Relaxed structures from a DFT study of interstitial Ga inside the layer in free-standing monolayer GaTe

They can include metastable forms and reference structures, such as a clean host or a free molecule. Learned potentials proposed many of the starting structures, and made any amorphous part.

A slab (Ga73Te72, charge +2, net moment 1 μB), relaxed in r2SCAN+rVV10:
145
Lattice="24.3866 0 0 -12.1933 21.1194 0 0 0 21" pbc="T T F"
Te 8.137 2.343 8.015
Te 12.194 2.344 8.015
Te 16.258 2.344 8.015
Te 20.316 2.343 8.016
Te -2.032 5.875 8.016
Te 2.033 5.948 7.977
Te 6.098 5.876 8.015
Te 10.153 5.862 8.039
Te 18.299 5.862 8.04
Te -4.061 9.389 8.016
Te -0.009 9.397 8.022
Te 4.074 9.397 8.024
Te 8.128 9.389 8.015
Te -6.093 12.908 8.016
Te -2.037 12.903 8.021
Te 6.104 12.903 8.025
Te 10.16 12.908 8.015
Te 14.226 12.917 8.039
Te -8.121 16.422 8.016
Te -4.058 16.413 8.021
Te 8.126 16.414 8.025
Te 12.187 16.422 8.016
Te -6.023 19.904 7.978
Te -2.017 19.948 8.022
Te 6.085 19.949 8.024
Te 10.092 19.906 7.976
Te 2.033 19.953 8.022
Te -0.014 2.356 8.059
Te 4.078 2.355 8.066
Te 14.226 5.859 8.059
Te 12.186 9.391 8.058
Te 16.265 9.391 8.059
Te 2.033 12.902 8.056
Te -0.003 16.428 8.055
Te 4.069 16.428 8.058
Te -10.16 19.931 8.064
Ga 8.158 0.003 9.286
Ga 12.202 0.006 9.289
Ga 16.252 0.006 9.289
Ga 20.299 0.003 9.287
Ga 6.139 3.544 9.29
Ga 10.169 3.51 9.287
Ga 14.226 3.497 9.287
Ga 18.284 3.509 9.287
Ga 22.316 3.543 9.29
Ga 2.029 3.655 9.255
Ga 12.184 7.035 9.284
Ga 16.268 7.035 9.284
Ga -4.058 7.052 9.287
Ga -0.015 7.061 9.286
Ga 4.08 7.06 9.286
Ga 8.124 7.052 9.287
Ga 2.032 10.545 9.287
Ga -6.076 10.572 9.287
Ga -2.039 10.564 9.288
Ga 6.107 10.562 9.289
Ga 10.142 10.572 9.288
Ga 14.225 10.571 9.284
Ga -8.116 14.078 9.287
Ga -4.064 14.071 9.289
Ga -0.014 14.072 9.284
Ga 4.078 14.071 9.284
Ga 8.133 14.071 9.289
Ga 12.182 14.079 9.288
Ga -6.085 17.573 9.286
Ga -2.044 17.607 9.287
Ga 2.032 17.616 9.284
Ga 6.111 17.608 9.288
Ga 10.153 17.578 9.287
Ga 14.226 17.553 9.291
Ga -8.009 21.05 9.254
Ga 12.077 21.056 9.255
Ga 2.047 1.169 10.485
Ga 8.157 0.003 11.715
Ga 12.201 0.006 11.715
Ga 16.252 0.005 11.715
Ga 20.3 0.002 11.716
Ga 6.139 3.544 11.712
Ga 10.169 3.51 11.716
Ga 14.226 3.497 11.716
Ga 18.284 3.509 11.715
Ga 22.317 3.542 11.713
Ga 2.03 3.647 11.747
Ga 12.184 7.035 11.72
Ga 16.268 7.035 11.72
Ga -4.058 7.052 11.716
Ga -0.014 7.06 11.715
Ga 4.08 7.059 11.716
Ga 8.124 7.052 11.716
Ga 2.032 10.544 11.716
Ga -6.075 10.572 11.716
Ga -2.039 10.564 11.715
Ga 6.107 10.562 11.715
Ga 10.142 10.572 11.717
Ga 14.225 10.572 11.72
Ga -8.116 14.079 11.716
Ga -4.064 14.071 11.715
Ga -0.014 14.072 11.719
Ga 4.079 14.071 11.72
Ga 8.133 14.071 11.716
Ga 12.181 14.079 11.716
Ga -6.085 17.575 11.716
Ga -2.044 17.607 11.715
Ga 2.032 17.616 11.719
Ga 6.111 17.608 11.717
Ga 10.153 17.579 11.716
Ga 14.227 17.554 11.713
Ga -8.016 21.055 11.748
Ga 12.084 21.06 11.747
Te -0.014 2.356 12.945
Te 4.08 2.356 12.938
Te 14.226 5.858 12.945
Te 12.186 9.391 12.947
Te 16.266 9.391 12.945
Te 2.032 12.902 12.947
Te -0.003 16.428 12.948
Te 4.068 16.429 12.946
Te -10.16 19.931 12.939
Te 8.137 2.342 12.986
Te 12.194 2.344 12.988
Te 16.258 2.344 12.988
Te 20.316 2.343 12.986
Te -2.031 5.875 12.986
Te 2.033 5.944 13.022
Te 6.098 5.876 12.987
Te 10.153 5.862 12.965
Te 18.3 5.862 12.963
Te -4.061 9.389 12.987
Te -0.008 9.396 12.98
Te 4.074 9.396 12.979
Te 8.128 9.388 12.99
Te -6.093 12.908 12.987
Te -2.037 12.903 12.982
Te 6.104 12.903 12.98
Te 10.16 12.908 12.99
Te 14.226 12.917 12.965
Te -8.12 16.422 12.987
Te -4.059 16.414 12.98
Te 8.127 16.415 12.979
Te 12.187 16.422 12.987
Te -6.027 19.907 13.02
Te -2.018 19.948 12.98
Te 6.086 19.95 12.98
Te 10.097 19.909 13.024
Te 2.033 19.953 12.981

A slab (Ga73Te72, charge +2, net moment 1 μB), relaxed in r2SCAN+rVV10:
145
Lattice="24.3866 0 0 -12.1933 21.1194 0 0 0 21" pbc="T T F"
Te 8.137 2.336 8.013
Te 12.194 2.336 8.016
Te 16.259 2.336 8.015
Te 20.317 2.336 8.012
Te -2.031 5.87 8.013
Te 2.034 5.94 7.977
Te 6.098 5.869 8.013
Te 10.153 5.856 8.036
Te 18.301 5.855 8.037
Te -4.06 9.383 8.013
Te -0.007 9.392 8.019
Te 4.074 9.391 8.019
Te 8.128 9.383 8.011
Te -6.092 12.904 8.014
Te -2.036 12.898 8.017
Te 2.033 12.898 8.05
Te 6.104 12.898 8.02
Te 10.161 12.903 8.011
Te 14.227 12.911 8.032
Te -8.12 16.417 8.012
Te -4.059 16.409 8.019
Te -0.002 16.423 8.048
Te 4.068 16.423 8.05
Te 8.126 16.409 8.019
Te 12.188 16.417 8.013
Te -6.028 19.901 7.977
Te -2.019 19.942 8.018
Te 2.033 19.946 8.015
Te 6.085 19.942 8.019
Te 10.096 19.902 7.979
Te -0.012 2.35 8.059
Te 4.079 2.349 8.058
Te 14.226 5.853 8.057
Te 12.187 9.386 8.052
Te 16.266 9.386 8.054
Te -10.159 19.926 8.057
Ga 6.136 3.536 9.286
Ga 10.167 3.504 9.283
Ga 14.227 3.49 9.282
Ga 18.285 3.503 9.283
Ga 22.316 3.537 9.286
Ga 2.035 3.644 9.251
Ga -4.056 7.047 9.283
Ga 8.124 7.047 9.283
Ga 12.183 7.031 9.279
Ga 16.269 7.03 9.279
Ga -0.013 7.056 9.283
Ga 4.081 7.056 9.284
Ga 2.034 10.541 9.283
Ga -6.075 10.567 9.283
Ga -2.038 10.56 9.284
Ga 6.106 10.558 9.283
Ga 10.142 10.567 9.282
Ga 14.226 10.567 9.279
Ga -8.117 14.074 9.283
Ga -4.062 14.067 9.284
Ga -0.012 14.068 9.28
Ga 4.078 14.067 9.279
Ga 8.132 14.066 9.283
Ga 12.183 14.073 9.283
Ga -6.085 17.57 9.284
Ga -2.042 17.6 9.283
Ga 2.033 17.609 9.28
Ga 6.11 17.6 9.283
Ga 10.153 17.57 9.283
Ga 14.228 17.55 9.286
Ga -8.016 21.049 9.253
Ga 12.086 21.049 9.252
Ga -4.038 21.115 9.284
Ga 0.008 21.114 9.284
Ga 4.057 21.115 9.284
Ga 8.104 21.115 9.284
Ga 2.03 1.174 10.512
Ga 6.138 3.536 11.707
Ga 10.167 3.504 11.713
Ga 14.226 3.49 11.712
Ga 18.286 3.502 11.712
Ga 22.315 3.537 11.707
Ga 2.034 3.651 11.744
Ga -4.056 7.047 11.712
Ga 8.124 7.046 11.712
Ga 12.183 7.031 11.715
Ga 16.269 7.03 11.716
Ga -0.015 7.057 11.713
Ga 4.082 7.057 11.713
Ga 2.034 10.541 11.712
Ga -6.075 10.567 11.712
Ga -2.038 10.56 11.71
Ga 6.106 10.558 11.71
Ga 10.142 10.567 11.711
Ga 14.226 10.567 11.715
Ga -8.117 14.074 11.712
Ga -4.062 14.067 11.71
Ga -0.012 14.068 11.714
Ga 4.078 14.067 11.715
Ga 8.132 14.065 11.71
Ga 12.183 14.073 11.712
Ga 14.228 17.549 11.708
Ga -6.084 17.569 11.713
Ga -2.043 17.6 11.712
Ga 2.032 17.609 11.714
Ga 6.11 17.6 11.712
Ga 10.151 17.568 11.713
Ga -8.009 21.045 11.743
Ga 12.078 21.044 11.745
Ga -4.036 21.115 11.713
Ga 0.009 21.114 11.711
Ga 4.057 21.115 11.71
Ga 8.102 21.116 11.714
Te -0.014 2.35 12.936
Te 4.079 2.348 12.936
Te 14.226 5.853 12.937
Te 12.187 9.386 12.942
Te 16.266 9.386 12.941
Te 2.033 12.898 12.944
Te -0.002 16.422 12.947
Te 4.068 16.423 12.945
Te -10.159 19.925 12.937
Te 8.136 2.336 12.984
Te 12.194 2.336 12.979
Te 16.259 2.336 12.98
Te 20.317 2.336 12.984
Te -2.031 5.869 12.983
Te 2.033 5.945 13.021
Te 6.098 5.869 12.983
Te 10.153 5.856 12.959
Te 18.301 5.856 12.958
Te -4.06 9.384 12.982
Te -0.007 9.393 12.976
Te 4.075 9.393 12.976
Te 8.128 9.383 12.983
Te -6.092 12.903 12.981
Te -2.036 12.898 12.978
Te 6.104 12.898 12.974
Te 10.16 12.903 12.983
Te 14.227 12.911 12.962
Te -8.121 16.416 12.984
Te -4.057 16.408 12.978
Te 8.125 16.407 12.976
Te 12.188 16.417 12.983
Te -6.023 19.898 13.023
Te -2.017 19.942 12.978
Te 2.033 19.945 12.98
Te 6.083 19.942 12.977
Te 10.09 19.898 13.021

A slab (Ga73Te72, charge +1), relaxed in r2SCAN+rVV10:
145
Lattice="24.3866 0 0 -12.1933 21.1194 0 0 0 21" pbc="T T F"
Te 8.146 2.341 8.02
Te 12.201 2.345 8.024
Te 16.256 2.344 8.025
Te 20.312 2.338 8.022
Te -2.035 5.872 8.02
Te 2.035 5.946 7.982
Te 6.105 5.877 8.019
Te 10.166 5.865 8.026
Te 14.229 5.864 8.025
Te 18.291 5.863 8.026
Te -4.066 9.385 8.025
Te -0.006 9.399 8.026
Te 4.072 9.401 8.026
Te 8.134 9.387 8.025
Te 12.197 9.382 8.025
Te 16.259 9.381 8.025
Te -6.094 12.897 8.026
Te -2.03 12.904 8.021
Te 2.032 12.906 8.026
Te 6.095 12.904 8.02
Te 10.161 12.898 8.026
Te 14.227 12.898 8.028
Te -8.119 16.409 8.021
Te -4.052 16.408 8.027
Te 0.004 16.42 8.025
Te 4.061 16.42 8.025
Te 8.117 16.407 8.028
Te 12.187 16.411 8.025
Te -6.029 19.902 7.993
Te -2.013 19.939 8.025
Te 2.033 19.941 8.021
Te 6.079 19.939 8.027
Te 10.089 19.897 7.979
Te -0.008 2.347 8.064
Te 4.085 2.354 8.057
Te -10.163 19.922 8.066
Ga 2.042 3.648 9.248
Ga -8.021 21.056 9.25
Ga 8.167 -0.001 9.285
Ga 12.209 0.002 9.288
Ga 16.244 0.001 9.289
Ga 6.143 3.541 9.284
Ga 10.179 3.522 9.288
Ga 14.229 3.522 9.288
Ga 18.28 3.52 9.288
Ga 22.316 3.538 9.285
Ga 8.143 7.047 9.287
Ga 12.201 7.038 9.289
Ga 16.257 7.037 9.289
Ga 20.314 7.044 9.288
Ga -0.018 7.063 9.283
Ga 4.086 7.066 9.284
Ga 14.228 10.549 9.289
Ga -2.042 10.566 9.288
Ga 2.033 10.565 9.288
Ga 6.109 10.567 9.288
Ga 10.168 10.553 9.289
Ga 18.287 10.552 9.289
Ga -4.06 14.061 9.289
Ga -0.001 14.075 9.288
Ga 4.066 14.075 9.288
Ga 8.126 14.06 9.289
Ga 12.192 14.059 9.29
Ga 16.262 14.058 9.29
Ga 14.23 17.543 9.291
Ga -6.082 17.56 9.287
Ga -2.023 17.591 9.288
Ga 2.033 17.597 9.288
Ga 6.088 17.59 9.289
Ga 10.145 17.565 9.286
Ga 12.075 21.042 9.252
Ga 8.097 21.115 9.286
Ga 2.029 1.17 10.507
Ga 8.169 -0.001 11.712
Ga 12.209 0.001 11.714
Ga 16.244 0.001 11.714
Ga 6.147 3.541 11.705
Ga 10.178 3.522 11.715
Ga 14.229 3.522 11.715
Ga 18.281 3.52 11.715
Ga 22.315 3.537 11.706
Ga 2.042 3.655 11.738
Ga 8.143 7.046 11.714
Ga 12.2 7.038 11.715
Ga 16.258 7.037 11.715
Ga 20.316 7.043 11.715
Ga -0.02 7.065 11.712
Ga 4.085 7.067 11.713
Ga 14.228 10.549 11.716
Ga -2.042 10.566 11.714
Ga 2.033 10.565 11.713
Ga 6.109 10.567 11.714
Ga 10.168 10.553 11.716
Ga 18.288 10.551 11.716
Ga -4.06 14.061 11.715
Ga 0 14.075 11.715
Ga 4.066 14.075 11.715
Ga 8.125 14.06 11.714
Ga 12.192 14.059 11.717
Ga 16.262 14.06 11.718
Ga 14.228 17.541 11.711
Ga -6.08 17.559 11.714
Ga -2.023 17.591 11.714
Ga 2.033 17.597 11.715
Ga 6.088 17.591 11.714
Ga 10.143 17.565 11.715
Ga 12.075 21.039 11.741
Ga -8.017 21.052 11.741
Ga 8.097 21.115 11.715
Te -0.007 2.347 12.924
Te 4.083 2.353 12.928
Te -10.162 19.923 12.931
Te 8.144 2.341 12.98
Te 12.2 2.345 12.978
Te 16.257 2.344 12.978
Te 20.315 2.339 12.98
Te -2.032 5.869 12.979
Te 2.034 5.948 13.013
Te 6.103 5.873 12.977
Te 10.165 5.865 12.977
Te 14.229 5.864 12.979
Te 18.292 5.863 12.977
Te -4.064 9.384 12.978
Te -0.006 9.398 12.975
Te 4.073 9.4 12.975
Te 8.133 9.386 12.979
Te 12.196 9.381 12.979
Te 16.259 9.38 12.979
Te -6.093 12.897 12.979
Te -2.029 12.903 12.983
Te 2.032 12.905 12.977
Te 6.095 12.904 12.983
Te 10.16 12.898 12.98
Te 14.227 12.897 12.979
Te -8.12 16.411 12.984
Te -4.051 16.409 12.978
Te 0.004 16.421 12.977
Te 4.061 16.42 12.978
Te 8.116 16.407 12.976
Te 12.186 16.412 12.98
Te -6.025 19.902 13.005
Te -2.013 19.94 12.976
Te 2.033 19.94 12.982
Te 6.079 19.94 12.975
Te 10.087 19.897 13.021

A slab (Ga73Te72, net moment 1 μB), relaxed in r2SCAN+rVV10:
145
Lattice="24.3866 0 0 -12.1933 21.1194 0 0 0 21" pbc="T T F"
Te 0.001 2.42 7.93
Te 8.021 16.335 7.92
Te 8.141 2.347 8.001
Te 12.201 2.345 8.002
Te 16.265 2.341 7.999
Te 20.341 2.334 8.017
Te 4.082 2.358 8.014
Te -2.034 5.866 8.013
Te 2.059 5.943 7.977
Te 6.106 5.875 7.999
Te 10.169 5.865 8.002
Te 14.232 5.861 8
Te 18.297 5.859 7.999
Te -4.064 9.388 7.996
Te -0.007 9.398 7.998
Te 4.069 9.398 7.994
Te 8.128 9.382 8.001
Te 12.197 9.38 7.999
Te 16.263 9.378 8
Te -6.095 12.9 8.001
Te -2.038 12.908 8
Te 2.021 12.903 7.999
Te 6.075 12.876 7.99
Te 10.154 12.892 7.993
Te 14.232 12.895 7.997
Te -8.117 16.416 7.993
Te -4.066 16.425 8.007
Te -0.013 16.423 7.998
Te 4.032 16.417 7.991
Te 12.188 16.401 8
Te -6.06 19.942 8.004
Te -2.018 19.944 8
Te 2.03 19.942 7.996
Te 6.089 19.942 7.989
Te 10.155 19.912 8.015
Te -10.147 19.962 8.033
Ga 2.037 3.595 9.216
Ga 8.1 14.039 9.248
Ga 10.027 17.505 9.158
Ga 6.068 17.59 9.235
Ga 4.116 0.007 9.286
Ga 8.155 0.001 9.265
Ga 12.202 -0.002 9.261
Ga -2.01 3.514 9.27
Ga 6.119 3.534 9.261
Ga 10.172 3.52 9.262
Ga 14.235 3.515 9.26
Ga 18.3 3.511 9.257
Ga -4.066 7.046 9.26
Ga 8.138 7.039 9.262
Ga 12.201 7.035 9.261
Ga 16.265 7.032 9.259
Ga 0.001 7.054 9.254
Ga 4.085 7.069 9.263
Ga 6.093 10.549 9.266
Ga 10.162 10.549 9.257
Ga -6.094 10.554 9.259
Ga -2.038 10.565 9.261
Ga 2.031 10.559 9.259
Ga 14.231 10.55 9.258
Ga -8.124 14.074 9.259
Ga -4.067 14.078 9.263
Ga -0.007 14.079 9.261
Ga 4.056 14.071 9.254
Ga 12.191 14.051 9.254
Ga -6.097 17.597 9.267
Ga -2.034 17.6 9.264
Ga 2.014 17.598 9.259
Ga 14.23 17.569 9.296
Ga 4.063 21.11 9.254
Ga 8.141 21.086 9.252
Ga 1.094 0.795 9.741
Ga 12.004 19.371 10.003
Ga 10.176 17.587 11.616
Ga 4.066 0.003 11.718
Ga 8.146 0.001 11.69
Ga 12.2 -0.002 11.687
Ga 20.297 0.008 11.674
Ga -2.031 3.524 11.699
Ga 2.018 3.513 11.661
Ga 6.11 3.529 11.686
Ga 10.167 3.52 11.689
Ga 14.23 3.517 11.686
Ga 18.286 3.523 11.683
Ga -4.071 7.048 11.684
Ga 0.007 7.047 11.68
Ga 8.135 7.039 11.688
Ga 12.198 7.037 11.687
Ga 16.26 7.036 11.685
Ga 4.075 7.052 11.687
Ga -6.094 10.555 11.685
Ga -2.035 10.562 11.687
Ga 2.034 10.559 11.686
Ga 6.097 10.557 11.691
Ga 10.161 10.553 11.683
Ga 14.228 10.553 11.684
Ga -8.124 14.074 11.686
Ga -4.065 14.077 11.689
Ga -0.003 14.079 11.687
Ga 4.063 14.075 11.68
Ga 8.121 14.073 11.674
Ga 12.193 14.058 11.678
Ga -6.098 17.598 11.695
Ga -2.03 17.6 11.69
Ga 2.026 17.598 11.684
Ga 6.096 17.59 11.664
Ga 14.223 17.597 11.728
Ga 4.06 21.115 11.68
Ga 0.085 0.034 11.918
Te 8.134 2.348 12.95
Te 12.198 2.345 12.947
Te 16.261 2.341 12.944
Te 20.317 2.348 12.944
Te 4.061 2.367 12.93
Te -2.034 5.88 12.938
Te 2.041 5.877 12.93
Te 6.102 5.872 12.949
Te 10.167 5.866 12.948
Te 14.23 5.863 12.946
Te 18.291 5.865 12.947
Te -0.001 9.39 12.944
Te 8.131 9.384 12.948
Te 12.195 9.384 12.944
Te 16.26 9.382 12.945
Te -6.095 12.898 12.946
Te -2.033 12.906 12.949
Te 2.031 12.906 12.942
Te 6.094 12.905 12.944
Te 10.154 12.901 12.937
Te 14.228 12.9 12.943
Te -4.061 16.424 12.947
Te 0 16.424 12.949
Te 4.064 16.424 12.932
Te 8.125 16.422 12.919
Te 12.172 16.41 12.928
Te 2.034 19.943 12.947
Te 6.087 19.933 12.937
Te 10.117 19.926 12.949
Te -4.065 9.388 12.95
Te 4.065 9.392 12.954
Te -8.11 16.404 12.966
Te -6.07 19.946 12.953
Te -2.021 19.945 12.952
Te -0.001 2.439 13.052
Te -10.077 19.906 13.08

A slab (Ga73Te72, net moment 1 μB), relaxed in r2SCAN+rVV10:
145
Lattice="24.3866 0 0 -12.1933 21.1194 0 0 0 21" pbc="T T F"
Te -2.032 6.144 7.811
Te 6.095 5.858 8.143
Te 14.228 5.858 8.143
Te -4.093 9.44 8.107
Te 0.029 9.44 8.107
Te 4.071 9.384 8.131
Te 8.131 9.379 8.149
Te 12.192 9.379 8.149
Te 16.252 9.384 8.131
Te -6.108 12.928 8.133
Te -2.032 12.935 8.124
Te 2.044 12.928 8.132
Te -10.116 19.92 8.147
Te 6.053 19.921 8.145
Te 4.055 2.335 8.167
Te 8.129 2.34 8.152
Te 12.194 2.34 8.152
Te 16.268 2.335 8.165
Te 2.027 5.846 8.152
Te 18.296 5.846 8.152
Te 10.161 5.86 8.15
Te 6.098 12.9 8.158
Te 10.162 12.901 8.163
Te 14.226 12.9 8.159
Te -8.127 16.421 8.167
Te -4.067 16.435 8.152
Te 0.003 16.435 8.152
Te 4.064 16.421 8.166
Te 8.126 16.417 8.186
Te 12.198 16.416 8.187
Te -6.092 19.945 8.175
Te -2.032 19.946 8.153
Te 2.029 19.945 8.174
Te 10.163 19.907 8.24
Te -0.043 2.346 8.278
Te 20.366 2.347 8.279
Ga -4.024 7.073 9.31
Ga -0.04 7.073 9.31
Ga 4.078 -0.002 9.441
Ga 8.139 0 9.421
Ga 12.184 0 9.42
Ga 16.246 -0.001 9.439
Ga 2.039 3.514 9.448
Ga 6.096 3.515 9.413
Ga 10.161 3.515 9.41
Ga 14.226 3.515 9.412
Ga 18.282 3.515 9.447
Ga -2.031 3.949 9.401
Ga 4.062 7.04 9.395
Ga 8.125 7.031 9.407
Ga 12.197 7.031 9.406
Ga 16.26 7.04 9.394
Ga 6.096 10.546 9.407
Ga 10.161 10.548 9.415
Ga 14.226 10.547 9.407
Ga -2.032 10.578 9.355
Ga 2.05 10.584 9.389
Ga 18.272 10.584 9.39
Ga -4.069 14.084 9.399
Ga 0.005 14.084 9.399
Ga 4.066 14.074 9.418
Ga 8.126 14.06 9.428
Ga 12.197 14.06 9.429
Ga 16.257 14.074 9.419
Ga -10.148 17.586 9.442
Ga -6.094 17.595 9.425
Ga -2.032 17.601 9.414
Ga 2.031 17.595 9.424
Ga 6.085 17.587 9.44
Ga 10.161 17.546 9.469
Ga -12.119 21.025 9.476
Ga 8.059 21.026 9.476
Ga 22.361 1.402 10.598
Ga 8.139 -0.002 11.847
Ga 12.184 -0.002 11.846
Ga 6.104 3.512 11.841
Ga 10.161 3.514 11.836
Ga 14.219 3.511 11.84
Ga -4.031 7.025 11.753
Ga -0.034 7.025 11.753
Ga 4.066 7.039 11.82
Ga 8.125 7.03 11.833
Ga 12.197 7.03 11.833
Ga 16.257 7.04 11.82
Ga 6.094 10.543 11.833
Ga 10.161 10.546 11.841
Ga 14.229 10.543 11.833
Ga -2.032 10.564 11.78
Ga 2.045 10.561 11.813
Ga 18.278 10.561 11.814
Ga -4.066 14.072 11.826
Ga 0.002 14.072 11.826
Ga 4.057 14.059 11.843
Ga 16.266 14.059 11.845
Ga -2.032 17.595 11.841
Ga 2.029 17.588 11.85
Ga 2.051 3.509 11.87
Ga 18.27 3.509 11.869
Ga 8.123 14.054 11.854
Ga 12.2 14.054 11.855
Ga 10.161 17.541 11.893
Ga -10.147 17.577 11.873
Ga -6.092 17.587 11.851
Ga 6.084 17.578 11.871
Ga -12.15 21.056 11.944
Ga -8.122 21.112 11.871
Ga 4.059 21.112 11.87
Ga 8.089 21.058 11.943
Ga -2.033 3.588 11.951
Te -4.058 9.37 13.024
Te -0.005 9.37 13.024
Te 4.086 2.344 13.125
Te 8.137 2.345 13.103
Te 12.186 2.345 13.103
Te 16.236 2.343 13.124
Te -2.032 5.935 13.147
Te 2.005 5.89 13.053
Te 6.089 5.864 13.093
Te 10.161 5.861 13.091
Te 14.233 5.863 13.092
Te 18.317 5.89 13.053
Te 4.061 9.377 13.091
Te 8.126 9.374 13.095
Te 12.197 9.373 13.095
Te 16.261 9.377 13.091
Te -6.086 12.893 13.098
Te -2.032 12.891 13.072
Te 2.023 12.893 13.098
Te 6.088 12.882 13.103
Te 10.161 12.888 13.11
Te 14.235 12.882 13.103
Te -8.112 16.397 13.115
Te -4.058 16.412 13.1
Te -0.005 16.412 13.099
Te 4.049 16.397 13.113
Te 8.112 16.388 13.133
Te 12.21 16.388 13.133
Te -6.081 19.937 13.108
Te -2.032 19.938 13.11
Te 2.018 19.937 13.107
Te 0.078 2.314 13.189
Te 20.243 2.314 13.188
Te -10.104 19.898 13.179
Te 6.041 19.898 13.177
Te 10.162 19.879 13.167

A slab (Ga73Te72, net moment 1 μB), relaxed in r2SCAN+rVV10:
145
Lattice="24.3866 0 0 -12.1933 21.1194 0 0 0 21" pbc="T T F"
Te -0.011 2.431 7.922
Te 10.078 19.893 7.949
Te 16.247 2.342 8.05
Te -2.048 5.883 8.048
Te 2.039 5.889 8.032
Te 18.283 5.864 8.05
Te -4.073 9.39 8.048
Te -2.033 12.901 8.05
Te 6.092 12.899 8.049
Te 2.024 19.937 8.045
Te 4.085 2.33 8.071
Te 8.134 2.337 8.062
Te 12.19 2.343 8.051
Te 20.303 2.327 8.069
Te 6.098 5.866 8.056
Te 10.159 5.863 8.054
Te 14.22 5.865 8.052
Te -0.003 9.384 8.053
Te 4.067 9.385 8.054
Te 8.128 9.384 8.055
Te 12.191 9.385 8.053
Te 16.254 9.385 8.053
Te -6.098 12.904 8.052
Te 2.03 12.9 8.051
Te 10.158 12.902 8.052
Te 14.225 12.906 8.055
Te -8.116 16.418 8.062
Te -4.066 16.421 8.067
Te -0.003 16.419 8.057
Te 4.059 16.418 8.056
Te 8.115 16.411 8.061
Te 12.191 16.415 8.054
Te -10.126 19.912 8.052
Te -6.095 19.939 8.079
Te -2.033 19.938 8.055
Te 6.08 19.943 8.069
Ga 24.313 0.049 9.087
Ga 2.032 3.514 9.271
Ga 6.112 3.525 9.32
Ga 10.163 3.517 9.315
Ga 14.219 3.519 9.311
Ga 18.271 3.521 9.313
Ga 22.348 3.512 9.283
Ga 0 7.033 9.305
Ga 4.063 7.041 9.313
Ga 8.13 7.039 9.315
Ga 12.19 7.039 9.312
Ga 16.252 7.038 9.311
Ga 20.309 7.048 9.31
Ga -2.037 10.555 9.31
Ga 2.031 10.554 9.311
Ga 6.096 10.558 9.314
Ga 10.159 10.557 9.314
Ga 14.223 10.559 9.313
Ga 18.285 10.56 9.312
Ga -8.126 14.071 9.319
Ga -4.064 14.068 9.315
Ga -0.002 14.071 9.312
Ga 4.061 14.07 9.312
Ga 8.121 14.064 9.315
Ga 12.189 14.069 9.316
Ga -6.092 17.597 9.335
Ga -2.031 17.594 9.318
Ga 2.029 17.595 9.313
Ga 6.084 17.596 9.319
Ga 10.154 17.591 9.3
Ga 14.227 17.566 9.325
Ga -4.058 21.109 9.324
Ga -0.001 21.115 9.308
Ga 4.045 21.116 9.312
Ga 8.139 21.105 9.338
Ga 4.065 0.012 9.383
Ga 1.607 0.71 11
Ga 23.153 0.541 11.265
Ga 2.054 3.536 11.703
Ga 6.119 3.526 11.745
Ga 10.166 3.52 11.741
Ga 14.218 3.522 11.737
Ga 18.263 3.526 11.738
Ga 22.32 3.554 11.714
Ga -0.001 7.034 11.733
Ga 4.063 7.04 11.741
Ga 8.131 7.043 11.741
Ga 12.19 7.042 11.738
Ga 16.249 7.042 11.737
Ga 20.305 7.055 11.735
Ga -2.035 10.551 11.736
Ga 2.031 10.552 11.736
Ga 6.096 10.558 11.74
Ga 10.161 10.563 11.74
Ga 14.221 10.563 11.739
Ga 18.284 10.561 11.738
Ga -8.124 14.077 11.745
Ga -4.057 14.058 11.74
Ga 0 14.067 11.738
Ga 4.059 14.065 11.738
Ga 8.121 14.068 11.74
Ga 12.192 14.086 11.742
Ga -10.142 17.619 11.747
Ga -2.025 17.59 11.745
Ga 2.029 17.593 11.74
Ga 6.08 17.587 11.745
Ga 10.151 17.613 11.729
Ga -4.019 21.108 11.75
Ga 0.007 21.115 11.733
Ga 4.025 21.116 11.736
Ga -6.078 17.573 11.763
Ga -7.984 21.044 11.841
Ga 8.056 21.079 11.782
Te -0.023 2.345 12.968
Te 4.086 2.348 12.998
Te 8.141 2.341 13.006
Te 12.194 2.342 12.998
Te 16.242 2.343 13
Te 20.3 2.35 12.986
Te -2.051 5.893 12.996
Te 2.032 5.876 13.008
Te 6.099 5.871 13.002
Te 10.161 5.867 13
Te 14.22 5.867 12.997
Te 18.28 5.87 12.999
Te -4.074 9.392 13
Te -0.002 9.379 12.992
Te 4.065 9.385 12.998
Te 8.13 9.388 13
Te 12.191 9.388 12.999
Te 16.252 9.387 12.997
Te -6.096 12.9 13.003
Te -2.027 12.89 13.001
Te 2.029 12.894 12.999
Te 6.091 12.9 13.004
Te 10.16 12.909 13
Te 14.223 12.909 13
Te -8.125 16.415 13.01
Te -4.045 16.396 13.007
Te 0.004 16.412 13
Te 4.054 16.408 13.001
Te 8.126 16.417 12.986
Te 12.192 16.441 12.984
Te -1.999 19.936 13.008
Te 2.016 19.938 13.005
Te 6.013 19.924 13.022
Te -10.133 19.951 12.983
Te -5.968 19.892 13.078
Te 10.091 19.902 13.07
